Relaxed point defects in AcIrSe3 (Pnma)

Each is one defect in a periodic cell, named by the atoms that it adds and removes. Nearby atoms may have rearranged, and its site needn't be the most stable one. Unless it was free, the lattice is the bulk crystal's, which may come from another functional.

One interstitial Ac atom (Ac17Ir16Se48, charge +1), loosely relaxed in r2SCAN+rVV10:
81
Lattice="8.3271 -8.0769 0 8.3271 8.0769 0 0 0 13.8506" pbc="T T T"
Se 5.224 -3.029 0.028
Se 2.902 -0.66 0.043
Se 11.221 2.692 0.041
Se 5.703 5.047 0.084
Ir 9.702 -3.026 0.605
Ir 9.675 0.787 0.675
Ir 1.35 1.235 0.678
Se 8.242 -4.916 1.334
Se 8.244 -1.137 1.333
Ac 8.774 5.044 1.363
Se 16.268 -0.236 1.572
Se 7.936 2.253 1.572
Ac 5.009 -0.992 2.401
Ac 13.307 -0.993 2.382
Ac 4.979 2.997 2.375
Ac 13.339 3.001 2.393
Se 10.939 -3.027 2.852
Se 10.924 0.967 2.91
Se 2.593 1.06 2.911
Se 11.084 5.051 3.303
Se 6.861 -3.033 3.914
Se 6.873 5.045 4.003
Se 15.085 1.013 4.148
Se 6.755 1.005 4.151
Ac 9.204 -5.023 4.564
Ac 9.203 -1.022 4.56
Ac 9.236 2.985 4.739
Ac 9.234 7.122 4.74
Se 12.495 -1.012 5.606
Se 4.179 -0.936 5.579
Se 4.168 3.022 5.608
Se 12.508 2.952 5.577
Ir 5.609 -3.029 6.094
Ir 5.592 5.044 6.247
Ir 5.589 1.004 6.324
Ir 13.917 1.009 6.322
Se 6.994 -5.025 6.879
Se 9.655 -3.026 6.931
Se 6.996 -1.038 6.88
Se 15.309 -1.031 6.962
Se 9.659 0.965 6.986
Se 1.33 1.059 6.987
Se 6.982 3.041 6.962
Se 9.642 5.051 7.02
Ir 11.059 -5.024 7.636
Ir 2.736 -0.984 7.613
Ir 11.06 -1.032 7.634
Ir 11.066 3.007 7.61
Se 4.265 -3.025 8.05
Se 12.497 -3.027 8.256
Se 4.126 1.037 8.328
Se 12.457 0.986 8.327
Ac 7.357 -7.036 9.242
Ac 7.357 0.969 9.243
Ac 7.442 -3.037 9.269
Ac 7.404 5.044 9.304
Se 9.8 -4.999 9.847
Se 9.799 -1.056 9.845
Se 1.4 -0.873 9.771
Se 9.727 2.893 9.767
Ac 3.26 -3.026 10.733
Se 5.632 -5.063 10.917
Se 5.634 -1.003 10.918
Se 14.076 -1.025 10.993
Se 5.746 3.041 10.991
Ac 11.591 0.964 11.437
Ac 3.264 1.059 11.435
Ac 11.658 -3.024 11.476
Se 8.588 5.055 12.341
Se 8.259 -6.917 12.509
Se 8.158 -3.031 12.503
Se 8.256 0.853 12.51
Ir 6.736 -5.019 13.185
Ir 6.736 -1.043 13.187
Ir 15.33 -0.91 13.21
Ir 7.001 2.926 13.209
Ir 10.993 5.056 13.352
Se 13.745 0.952 13.748
Se 5.417 1.062 13.748
Se 11.181 -4.977 13.809
Se 11.183 -1.076 13.811

One interstitial Ac atom (Ac17Ir16Se48, charge +2, atomic moments summing to 0.8 μB), loosely relaxed in r2SCAN+rVV10:
81
Lattice="8.3271 -8.0769 0 8.3271 8.0769 0 0 0 13.8506" pbc="T T T"
Se 5.231 5.042 0.049
Se 5.68 -3.037 0.097
Se 11.232 -0.693 0.107
Se 2.895 2.715 0.112
Ir 9.715 5.044 0.635
Ir 1.363 0.82 0.695
Ir 9.695 1.189 0.694
Ac 8.777 -3.044 1.409
Se 8.259 3.143 1.356
Se 8.264 6.944 1.357
Se 7.931 -5.831 1.581
Se 7.939 -0.246 1.577
Ac 4.977 -1.002 2.424
Ac 5.043 3.005 2.448
Ac 13.299 2.993 2.417
Ac 13.366 -1.009 2.457
Se 2.605 0.971 2.935
Se 10.928 1.041 2.934
Se 10.943 5.043 2.878
Se 11.093 -3.031 3.321
Se 6.897 5.037 3.934
Se 6.89 -3.04 4.018
Se 6.78 1.003 4.171
Se 15.105 1.003 4.175
Ac 9.225 3.047 4.604
Ac 9.224 7.05 4.6
Ac 9.257 -5.095 4.783
Ac 9.251 -0.963 4.781
Se 4.177 -1.015 5.632
Se 12.517 -0.938 5.607
Se 4.19 2.946 5.608
Se 12.505 3.017 5.634
Ir 5.627 5.044 6.104
Ir 5.603 -3.036 6.262
Ir 5.602 1.003 6.342
Ir 13.929 1.002 6.345
Se 15.335 -1.042 6.903
Se 7.006 3.047 6.901
Se 6.991 -5.039 6.984
Se 6.991 -1.038 6.985
Se 1.35 0.963 7.023
Se 9.675 1.052 7.022
Se 9.672 5.047 6.967
Se 9.658 -3.032 7.059
Ir 11.082 -5.073 7.647
Ir 11.08 -0.991 7.647
Ir 2.749 -1.035 7.665
Ir 11.076 3.048 7.667
Se 12.619 -3.029 8.057
Se 4.188 -3.032 8.275
Se 4.149 0.982 8.352
Se 12.472 1.031 8.351
Ac 7.367 -7.111 9.265
Ac 7.402 -3.039 9.327
Ac 7.366 1.036 9.263
Ac 7.46 5.035 9.294
Se 9.735 -5.185 9.804
Se 9.733 -0.883 9.803
Se 1.486 -1.053 9.873
Se 9.814 3.068 9.875
Ac 11.617 -3.029 10.716
Se 13.977 -1.007 10.95
Se 5.645 3.009 10.947
Se 5.738 -5.044 11.015
Se 5.742 -1.025 11.013
Ac 11.6 1.041 11.444
Ac 3.329 -3.025 11.491
Ac 3.271 0.967 11.455
Se 8.569 -3.026 12.37
Se 8.26 -7.22 12.53
Se 8.262 1.143 12.528
Se 8.168 5.038 12.531
Ir 6.99 -5.151 13.23
Ir 15.078 -1.05 13.216
Ir 6.991 -0.925 13.229
Ir 6.749 3.05 13.212
Ir 10.996 -3.025 13.353
Se 2.849 -1.071 13.841
Se 5.419 0.957 13.792
Se 13.745 1.042 13.79
Se 11.174 3.082 13.835

One interstitial Ir atom (Ac16Ir17Se48, charge +3), loosely relaxed in r2SCAN+rVV10:
81
Lattice="8.3271 -8.0769 0 8.3271 8.0769 0 0 0 13.8506" pbc="T T T"
Se 2.839 -0.999 0
Ir 9.758 -3.037 0.551
Ir 1.449 1.024 0.666
Ir 9.784 0.995 0.67
Ir 9.786 5.047 0.665
Se 8.329 -5.044 1.265
Se 8.33 -1.01 1.263
Se 8.362 3.027 1.313
Se 8.358 7.069 1.315
Ac 5.183 3.029 2.24
Ac 5.067 -1.006 2.297
Ac 13.51 -1.022 2.262
Ac 13.387 3.013 2.3
Se 10.483 -2.871 2.812
Se 11.024 0.918 2.915
Se 2.708 1.096 2.908
Se 11.029 5.05 2.882
Se 6.805 -3.029 4.004
Se 6.83 1.029 3.997
Se 15.175 1 3.979
Se 6.914 5.046 4.082
Ir 12.178 -3.16 4.349
Ac 9.288 3.032 4.536
Ac 9.29 7.088 4.525
Ac 9.144 -5.046 4.579
Ac 9.088 -0.945 4.675
Se 12.523 3.023 5.546
Se 4.192 -1.011 5.553
Se 12.558 -1.083 5.655
Se 4.234 3.02 5.727
Ir 5.6 -3.028 6.229
Ir 5.628 0.986 6.222
Ir 13.962 1.036 6.198
Ir 5.673 5.05 6.33
Se 6.952 -5.047 6.921
Se 15.404 -0.969 6.915
Se 1.327 1.015 6.932
Se 7.091 2.991 6.935
Se 9.671 5.055 6.912
Se 9.615 -3.041 6.989
Se 6.934 -1.017 6.963
Se 9.66 1.025 6.958
Ir 11.049 -5.046 7.603
Ir 2.746 -1.006 7.567
Ir 11.056 -1.018 7.58
Ir 11.085 3.034 7.569
Se 4.148 -3.024 8.237
Se 4.16 0.999 8.244
Se 12.502 1.012 8.215
Se 12.467 -3.019 8.303
Ac 7.453 -7.075 9.33
Ac 7.408 -3.036 9.327
Ac 7.457 1.004 9.346
Ac 7.506 5.04 9.322
Se 9.844 -5.047 9.826
Se 1.536 -1.001 9.796
Se 9.854 -1.01 9.803
Se 9.873 3.032 9.797
Se 5.641 -5.059 10.901
Se 5.643 -1.016 10.9
Se 14.012 -1.015 10.913
Se 5.677 3.032 10.915
Ac 3.265 -3.017 11.49
Ac 11.624 -3.017 11.483
Ac 3.283 1.013 11.483
Ac 11.606 1.008 11.465
Se 8.311 -3.037 12.417
Se 8.351 -7.076 12.495
Se 8.367 1.01 12.49
Se 8.364 5.043 12.491
Ir 6.907 -5.056 13.096
Ir 6.917 -1.006 13.092
Ir 15.263 -1.014 13.126
Ir 6.939 3.025 13.125
Se 11.186 -5.056 13.84
Se 5.515 -3.03 13.789
Se 11.195 -0.996 13.831
Se 5.536 0.998 13.778
Se 13.845 1.005 13.777
Se 11.171 3.021 13.848
Se 5.538 5.045 13.779

One interstitial Ir atom (Ac16Ir17Se48, charge +1), loosely relaxed in r2SCAN+rVV10:
81
Lattice="8.3271 -8.0769 0 8.3271 8.0769 0 0 0 13.8506" pbc="T T T"
Se 2.843 -1.002 0.008
Se 11.177 3.018 0.002
Ir 9.733 -3.045 0.512
Ir 1.437 1.02 0.66
Ir 9.767 0.99 0.658
Ir 9.776 5.044 0.67
Se 8.312 -1.017 1.245
Se 8.329 -5.038 1.267
Se 8.354 3.02 1.316
Se 8.352 7.066 1.329
Ac 5.091 -1.003 2.298
Ac 13.472 -1.026 2.303
Ac 5.17 3.037 2.274
Ac 13.411 3.016 2.318
Se 10.535 -2.718 2.756
Se 11.017 0.978 2.897
Se 2.712 1.059 2.89
Se 11.035 5.061 2.876
Se 6.802 -3.014 4.015
Se 6.846 1.024 4.009
Se 15.193 1.018 3.985
Se 6.948 5.061 4.066
Ir 12.123 -3.324 4.343
Ac 9.229 -4.978 4.521
Ac 9.308 3.046 4.545
Ac 9.295 7.103 4.55
Ac 9.129 -0.955 4.687
Se 12.552 -1.07 5.609
Se 4.192 -1.025 5.562
Se 12.523 3.029 5.561
Se 4.269 2.994 5.786
Ir 5.593 -3.042 6.243
Ir 5.627 0.964 6.233
Ir 13.952 1.028 6.201
Ir 5.675 5.051 6.291
Se 7.015 -5.05 6.882
Se 15.396 -0.987 6.914
Se 1.342 1.033 6.931
Se 7.092 2.994 6.928
Se 9.675 5.051 6.925
Se 9.648 -3.038 6.991
Se 6.969 -1.022 6.961
Se 9.676 1.037 6.962
Ir 11.082 -5.055 7.64
Ir 2.748 -1.01 7.581
Ir 11.078 -1.009 7.585
Ir 11.09 3.036 7.591
Se 12.519 1.011 8.232
Se 4.157 -3.028 8.261
Se 12.498 -3.008 8.299
Se 4.177 0.977 8.274
Ac 7.437 -7.058 9.284
Ac 7.406 -3.056 9.288
Ac 7.454 1.005 9.329
Ac 7.482 5.038 9.312
Se 9.829 -5.048 9.846
Se 1.512 -1.001 9.799
Se 9.845 -1.011 9.797
Se 9.86 3.034 9.811
Se 5.632 -5.059 10.904
Se 5.635 -1.016 10.884
Se 14.014 -1.01 10.927
Se 5.665 3.028 10.921
Ac 3.258 -3.012 11.495
Ac 11.609 -3.014 11.478
Ac 3.264 0.997 11.486
Ac 11.603 1.009 11.468
Se 8.275 -3.043 12.384
Se 8.335 -7.079 12.488
Se 8.346 1.007 12.477
Se 8.352 5.045 12.493
Ir 6.889 -5.063 13.109
Ir 6.892 -1.011 13.083
Ir 15.252 -1.013 13.143
Ir 6.927 3.023 13.128
Se 11.178 -5.056 13.833
Se 5.498 -3.034 13.789
Se 11.177 -1.002 13.81
Se 5.512 1.003 13.774
Se 13.828 0.995 13.798
Se 5.518 5.046 13.793

One interstitial Ir atom (Ac16Ir17Se48, charge +2, atomic moments summing to 0.8 μB), loosely relaxed in r2SCAN+rVV10:
81
Lattice="8.3271 -8.0769 0 8.3271 8.0769 0 0 0 13.8506" pbc="T T T"
Se 2.844 -0.999 0.004
Se 11.178 3.017 0.009
Ir 9.745 -3.042 0.529
Ir 1.445 1.025 0.663
Ir 9.777 0.987 0.666
Ir 9.78 5.045 0.668
Se 8.329 -5.044 1.266
Se 8.323 -1.016 1.258
Se 8.36 3.021 1.316
Se 8.356 7.068 1.319
Ac 5.081 -1.007 2.297
Ac 13.502 -1.021 2.273
Ac 5.184 3.033 2.253
Ac 13.403 3.016 2.306
Se 10.473 -2.848 2.798
Se 11.03 0.941 2.906
Se 2.714 1.087 2.899
Se 11.03 5.055 2.879
Se 6.807 -3.023 4.015
Se 6.835 1.028 3.997
Se 15.179 1.004 3.981
Se 6.931 5.049 4.08
Ir 12.166 -3.172 4.346
Ac 9.303 3.025 4.54
Ac 9.297 7.102 4.535
Ac 9.167 -5.04 4.576
Ac 9.108 -0.94 4.677
Se 12.553 -1.072 5.641
Se 4.191 -1.015 5.554
Se 12.519 3.028 5.551
Se 4.244 3.018 5.724
Ir 5.593 -3.033 6.239
Ir 5.627 0.978 6.221
Ir 13.954 1.034 6.198
Ir 5.674 5.047 6.318
Se 6.973 -5.05 6.908
Se 15.402 -0.976 6.914
Se 1.329 1.016 6.937
Se 7.091 2.992 6.93
Se 9.675 5.054 6.916
Se 9.62 -3.036 6.987
Se 6.95 -1.016 6.957
Se 9.664 1.031 6.964
Ir 11.058 -5.046 7.601
Ir 2.751 -1.006 7.574
Ir 11.063 -1.016 7.581
Ir 11.086 3.035 7.58
Se 4.167 1 8.249
Se 12.506 1.009 8.224
Se 4.151 -3.026 8.252
Se 12.477 -3.02 8.302
Ac 7.447 -7.066 9.316
Ac 7.402 -3.041 9.311
Ac 7.453 1.001 9.339
Ac 7.499 5.039 9.319
Se 9.842 -5.042 9.821
Se 1.53 -1.002 9.8
Se 9.856 -1.011 9.804
Se 9.863 3.03 9.802
Se 5.641 -5.058 10.901
Se 5.634 -1.014 10.897
Se 14.007 -1.015 10.918
Se 5.678 3.03 10.917
Ac 3.262 -3.03 11.499
Ac 11.618 -3.03 11.483
Ac 3.274 1.019 11.483
Ac 11.604 1.022 11.474
Se 8.297 -3.04 12.396
Se 8.348 -7.077 12.489
Se 8.357 1.007 12.486
Se 8.361 5.044 12.491
Ir 6.904 -5.059 13.102
Ir 6.908 -1.012 13.091
Ir 15.26 -1.013 13.13
Ir 6.936 3.024 13.128
Se 11.185 -5.055 13.842
Se 5.509 -3.033 13.79
Se 11.19 -1.005 13.824
Se 5.524 1.002 13.775
Se 13.84 1.002 13.783
Se 5.532 5.046 13.785

Se in place of one Ac atom (Ac15Ir16Se49, charge +1), loosely relaxed in r2SCAN+rVV10:
80
Lattice="8.3271 -8.0769 0 8.3271 8.0769 0 0 0 13.8506" pbc="T T T"
Se 11.129 -5.138 0.009
Se 11.157 -1.031 0.002
Ir 9.753 -3.063 0.688
Ir 1.374 1.008 0.717
Ir 9.751 1.006 0.656
Ir 9.746 5.076 0.668
Se 8.328 -1.014 1.318
Se 8.328 3.027 1.319
Se 8.301 -5.041 1.356
Se 8.303 7.054 1.353
Ac 5.009 -1.011 2.345
Ac 13.382 -1.015 2.334
Ac 13.38 3.023 2.333
Ac 5.005 3.023 2.352
Se 10.976 -3.029 2.91
Se 2.633 1.015 2.941
Se 10.967 1.015 2.884
Se 10.975 5.062 2.891
Se 6.792 -3.017 4.03
Se 6.79 1.009 4.03
Se 15.123 1.008 4.026
Se 6.792 5.035 4.034
Ac 9.216 -1.013 4.549
Ac 9.181 -5.033 4.553
Ac 9.222 3.057 4.553
Ac 9.183 7.071 4.551
Se 4.192 -1.012 5.591
Se 12.503 -1.018 5.592
Se 4.191 3.024 5.596
Se 12.501 3.033 5.59
Ir 5.593 -3.03 6.269
Ir 5.623 1.007 6.297
Ir 13.909 1.006 6.257
Ir 5.593 5.043 6.273
Se 6.993 -5.062 6.926
Se 9.674 -3.029 6.922
Se 7.02 -1.031 6.925
Se 15.321 -1.006 6.924
Se 1.271 1.018 6.939
Se 9.699 1.014 6.9
Se 7.018 3.035 6.926
Se 9.668 5.06 6.925
Ir 11.044 -5.048 7.617
Ir 2.717 -1.003 7.609
Ir 11.07 -1.012 7.607
Ir 11.069 3.037 7.607
Se 4.071 1.012 8.185
Se 4.148 -3.013 8.287
Se 12.477 -3.038 8.291
Se 12.483 1.013 8.283
Ac 7.577 0.997 9.222
Ac 7.409 -7.082 9.347
Ac 7.499 -3.074 9.256
Ac 7.487 5.065 9.259
Se 9.813 -5.106 9.816
Se 1.487 -0.96 9.809
Se 9.854 -1.034 9.842
Se 9.851 3.046 9.843
Se 5.632 -4.979 10.957
Se 13.961 -1.093 10.957
Se 5.66 -0.931 11.016
Se 5.655 2.927 11.012
Se 4.01 0.951 11.104
Ac 11.504 -3.163 11.536
Ac 3.169 -2.895 11.533
Ac 11.626 1.006 11.505
Se 8.31 -7.072 12.54
Se 8.31 -3.059 12.507
Se 8.335 1.001 12.472
Se 8.304 5.067 12.501
Ir 6.886 -0.992 13.139
Ir 6.885 2.995 13.135
Ir 6.874 -5.058 13.173
Ir 15.202 -1.009 13.173
Se 5.467 -3.008 13.827
Se 2.798 -0.914 13.845
Se 5.537 1.011 13.836
Se 13.807 1.005 13.829
Se 11.153 3.046 13.842
Se 5.467 5.017 13.83

Se in place of one Ac atom (Ac15Ir16Se49, charge -1), loosely relaxed in r2SCAN+rVV10:
80
Lattice="8.3271 -8.0769 0 8.3271 8.0769 0 0 0 13.8506" pbc="T T T"
Se 11.155 -1.031 -0.001
Se 11.059 -5.097 0.094
Se 2.699 -0.805 0.192
Ir 9.721 5.104 0.608
Ir 9.77 1.046 0.657
Ir 9.737 -3.024 0.761
Ir 1.278 1.052 0.866
Se 8.353 3.064 1.318
Se 8.237 -4.965 1.427
Se 8.343 -0.957 1.37
Se 8.22 7.039 1.398
Ac 13.362 -1.01 2.338
Ac 5.005 3.019 2.318
Ac 13.368 3.047 2.324
Ac 5.122 -0.984 2.413
Se 10.977 5.109 2.839
Se 10.987 1.044 2.888
Se 11 -3.016 2.958
Se 2.661 1.022 3.012
Se 6.817 -3.019 4.039
Se 15.132 1.016 4.011
Se 6.851 1.052 3.994
Se 6.798 5.035 4.016
Ac 9.215 -5.03 4.585
Ac 9.23 -0.992 4.571
Ac 9.237 3.072 4.573
Ac 9.189 7.077 4.583
Se 4.163 -1.01 5.59
Se 12.5 -1.007 5.566
Se 4.183 3.024 5.577
Se 12.492 3.041 5.56
Ir 5.588 -3.02 6.245
Ir 5.585 1.014 6.243
Ir 13.908 1.008 6.229
Ir 5.587 5.04 6.244
Se 6.987 -5.067 6.897
Se 9.694 -3.023 6.898
Se 7.004 -1.015 6.905
Se 15.311 -1.002 6.917
Se 9.674 1.021 6.918
Se 6.998 3.025 6.898
Se 9.656 5.062 6.934
Se 1.323 1.015 6.951
Ir 11.068 -5.06 7.602
Ir 2.728 -0.99 7.634
Ir 11.08 -1.005 7.595
Ir 11.069 3.043 7.595
Se 4.165 -3.021 8.267
Se 12.486 -3.031 8.272
Se 4.174 1.008 8.283
Se 12.488 1.023 8.261
Ac 7.576 -3.115 9.234
Ac 7.423 -7.075 9.318
Ac 7.474 0.998 9.261
Ac 7.42 5.022 9.276
Se 9.838 -5.162 9.823
Se 1.449 -0.989 9.797
Se 9.893 -1.05 9.839
Se 9.873 3.067 9.839
Se 5.98 -1.121 10.864
Se 5.715 2.979 10.91
Se 5.675 -5.041 10.96
Se 13.96 -1.048 10.956
Ac 3.38 -2.848 11.393
Ac 11.565 -3.269 11.505
Ac 11.603 1.001 11.485
Se 3.314 0.208 11.931
Se 8.352 1.018 12.489
Se 8.26 5.067 12.493
Se 8.281 -7.041 12.612
Se 8.352 -3.05 12.562
Ir 6.945 -0.993 13.149
Ir 6.855 -5.024 13.21
Ir 15.165 -0.997 13.186
Ir 6.864 2.986 13.152
Se 5.495 0.954 13.712
Se 5.463 -2.944 13.84
Se 13.77 1.03 13.841
Se 11.163 3.105 13.792
Se 5.444 5.012 13.827

Se in place of one Ac atom (Ac15Ir16Se49, charge -3), loosely relaxed in r2SCAN+rVV10:
80
Lattice="8.3271 -8.0769 0 8.3271 8.0769 0 0 0 13.8506" pbc="T T T"
Se 11.173 -1.063 0.036
Se 2.814 -0.921 0.019
Se 5.501 4.987 0.021
Se 11.183 -5.065 0.241
Ir 9.795 1.001 0.701
Ir 9.788 5.081 0.725
Ir 9.754 -3.048 0.794
Ir 1.387 1.023 0.769
Se 8.291 -5.043 1.392
Se 8.33 -0.992 1.368
Se 8.383 3.025 1.395
Se 8.32 7.059 1.377
Ac 5.08 -0.968 2.278
Ac 13.423 -1.035 2.323
Ac 13.413 3.021 2.315
Ac 5.125 2.967 2.358
Se 11.044 0.999 2.914
Se 11.053 5.052 2.924
Se 11.03 -3.025 2.975
Se 2.673 0.997 2.968
Se 6.817 -3.026 4.026
Se 6.897 0.979 3.997
Se 15.148 0.998 4.032
Se 6.852 5.035 4.028
Ac 9.216 -5.049 4.546
Ac 9.257 3.022 4.549
Ac 9.242 7.048 4.54
Ac 9.234 -1.013 4.556
Se 4.234 2.996 5.507
Se 4.202 -1.021 5.552
Se 12.508 -1.03 5.565
Se 12.511 3.016 5.568
Ir 5.596 -3.038 6.248
Ir 5.614 0.985 6.216
Ir 13.918 0.993 6.246
Ir 5.605 5.022 6.233
Se 7 -5.069 6.932
Se 9.621 -3.032 6.915
Se 7.007 -1.029 6.92
Se 15.324 -1.022 6.898
Se 1.302 0.977 6.886
Se 9.659 0.995 6.935
Se 7.02 2.999 6.897
Se 9.664 5.027 6.894
Ir 11.048 -5.084 7.476
Ir 2.722 -1.013 7.556
Ir 11.061 -1.042 7.589
Ir 11.072 3.015 7.595
Se 12.468 -3.076 8.239
Se 4.167 1.015 8.221
Se 4.144 -3.026 8.263
Se 12.476 0.985 8.271
Ac 7.344 -3.013 9.334
Ac 15.681 0.937 9.313
Ac 7.427 0.994 9.308
Ac 7.45 5.028 9.252
Se 9.757 -5.075 9.549
Se 1.4 -1.04 9.726
Se 9.859 -1.085 9.833
Se 9.878 3.032 9.834
Se 5.696 -0.975 10.936
Se 5.884 3.048 10.943
Se 5.622 -5.053 10.979
Se 13.952 -1.074 10.985
Se 2.691 1.832 11.121
Ac 3.213 -2.785 11.501
Ac 11.563 0.964 11.522
Ac 11.601 -3.356 11.565
Se 8.37 -3.072 12.543
Se 8.358 1.001 12.538
Se 8.357 5.066 12.55
Se 8.302 -7.091 12.557
Ir 6.887 -5.068 13.193
Ir 6.927 -1.007 13.16
Ir 15.203 -1.015 13.212
Ir 6.963 3.017 13.204
Se 5.487 -3.007 13.817
Se 5.472 1.017 13.762
Se 13.807 0.998 13.833
Se 11.181 3.059 13.842

Se in place of one Ac atom (Ac15Ir16Se49, charge -5), loosely relaxed in r2SCAN+rVV10:
80
Lattice="8.3271 -8.0769 0 8.3271 8.0769 0 0 0 13.8506" pbc="T T T"
Se 11.162 -1.09 0.02
Se 2.815 -0.933 0.068
Se 11.104 -5.067 0.181
Ir 9.813 1.003 0.709
Ir 9.79 5.077 0.746
Ir 9.733 -3.053 0.839
Ir 1.37 1.015 0.791
Se 8.271 -5.05 1.421
Se 8.341 -0.963 1.422
Se 8.389 3.027 1.41
Se 8.311 7.045 1.39
Ac 13.406 -1.05 2.293
Ac 5.081 -0.974 2.3
Ac 5.103 2.988 2.32
Ac 13.401 3.034 2.301
Se 11.056 1.008 2.92
Se 11.038 -3.032 3.004
Se 2.673 1.014 2.972
Se 11.036 5.054 2.953
Se 6.81 -3.029 4.007
Se 6.868 1.004 3.968
Se 15.128 0.997 4.003
Se 6.834 5.037 4.027
Ac 9.221 -0.99 4.539
Ac 9.221 -5.045 4.558
Ac 9.231 3.018 4.562
Ac 9.233 7.08 4.557
Se 12.482 -1.031 5.543
Se 12.474 3.038 5.535
Se 4.15 -0.969 5.565
Se 4.178 3.006 5.562
Ir 5.559 -3.016 6.208
Ir 5.566 1.021 6.226
Ir 13.884 0.997 6.205
Ir 5.579 5.032 6.232
Se 6.956 -5.063 6.872
Se 9.615 -3.014 6.886
Se 6.985 -0.999 6.862
Se 15.304 -1.004 6.881
Se 1.287 1.009 6.916
Se 9.652 1.008 6.92
Se 7 3.009 6.893
Se 9.663 5.054 6.887
Ir 11.005 -5.042 7.543
Ir 2.71 -0.984 7.591
Ir 11.049 -1.028 7.579
Ir 11.069 3.039 7.583
Se 12.458 -3.049 8.247
Se 4.143 -3.001 8.259
Se 4.151 1.04 8.316
Se 12.477 0.997 8.258
Ac 7.331 -3.035 9.207
Ac 7.467 5.051 9.21
Ac 7.354 -7.092 9.311
Ac 7.45 0.977 9.262
Se 9.55 -5.025 9.608
Se 1.367 -1.012 9.744
Se 9.854 -1.105 9.826
Se 9.905 3.051 9.836
Se 6.021 3.065 10.923
Se 5.61 -5.037 10.989
Se 13.958 -1.09 10.973
Se 5.821 -1.03 10.956
Se 3.236 1.434 11.26
Ac 11.594 -3.665 11.426
Ac 3.245 -2.71 11.494
Ac 11.572 0.928 11.515
Se 8.355 -7.069 12.549
Se 8.38 -3.065 12.584
Se 8.375 0.995 12.555
Se 8.374 5.061 12.554
Ir 6.891 -5.06 13.2
Ir 6.949 -1.007 13.209
Ir 15.222 -1.02 13.19
Ir 6.978 3.012 13.222
Se 5.489 -2.998 13.83
Se 5.497 1.01 13.795
Se 13.819 0.99 13.823
Se 11.192 3.071 13.826
Se 5.483 4.99 13.825

Se in place of one Ac atom (Ac15Ir16Se49, charge -2, atomic moments summing to 0.7 μB), loosely relaxed in r2SCAN+rVV10:
80
Lattice="8.3271 -8.0769 0 8.3271 8.0769 0 0 0 13.8506" pbc="T T T"
Se 11.178 -1.059 0.023
Se 2.81 -0.924 0.026
Se 11.152 -5.08 0.228
Ir 9.794 1 0.687
Ir 9.781 5.071 0.718
Ir 9.756 -3.051 0.764
Ir 1.383 1.019 0.792
Se 8.286 -5.033 1.396
Se 8.34 -0.996 1.361
Se 8.376 3.012 1.38
Se 8.318 7.046 1.374
Ac 5.075 -0.992 2.29
Ac 13.415 -1.041 2.333
Ac 13.403 3.03 2.32
Ac 5.127 2.978 2.361
Se 11.037 0.998 2.903
Se 11.038 5.049 2.92
Se 11.022 -3.031 2.958
Se 2.684 0.997 2.981
Se 6.818 -3.028 4.031
Se 6.879 0.98 4.003
Se 15.146 0.996 4.027
Se 6.847 5.03 4.027
Ac 9.241 7.047 4.547
Ac 9.214 -5.051 4.557
Ac 9.233 -1.015 4.564
Ac 9.255 3.02 4.555
Se 4.219 2.997 5.526
Se 4.196 -1.025 5.558
Se 12.503 -1.031 5.566
Se 12.508 3.016 5.568
Ir 5.605 0.985 6.223
Ir 13.914 0.991 6.243
Ir 5.599 5.02 6.233
Ir 5.592 -3.037 6.251
Se 6.998 -5.068 6.927
Se 9.628 -3.039 6.929
Se 7.004 -1.027 6.918
Se 15.32 -1.029 6.891
Se 1.306 0.976 6.896
Se 9.66 0.993 6.936
Se 7.016 3 6.896
Se 9.663 5.026 6.899
Ir 11.06 -5.092 7.508
Ir 2.721 -1.015 7.563
Ir 11.063 -1.044 7.594
Ir 11.071 3.015 7.595
Se 12.474 -3.073 8.248
Se 4.164 0.998 8.235
Se 4.142 -3.028 8.267
Se 12.474 0.985 8.268
Ac 7.34 -3.013 9.324
Ac 15.661 0.935 9.283
Ac 7.437 0.997 9.299
Ac 7.456 5.027 9.254
Se 9.753 -5.09 9.576
Se 1.398 -1.022 9.734
Se 9.862 -1.081 9.839
Se 9.876 3.039 9.836
Se 5.698 -0.967 10.936
Se 5.847 3.038 10.949
Se 5.635 -5.051 10.971
Se 13.956 -1.068 10.976
Se 2.731 1.845 11.179
Ac 11.612 -3.294 11.542
Ac 3.224 -2.784 11.49
Ac 11.571 0.989 11.517
Se 8.368 -3.065 12.536
Se 8.351 0.997 12.528
Se 8.358 5.055 12.54
Se 8.351 -7.062 12.575
Ir 6.907 -5.057 13.177
Ir 6.923 -1.004 13.159
Ir 15.231 -1.028 13.183
Ir 6.95 3.009 13.191
Se 5.494 -3.017 13.809
Se 5.473 1.01 13.767
Se 13.833 0.994 13.828
Se 11.183 3.061 13.838
Se 5.512 5.003 13.849
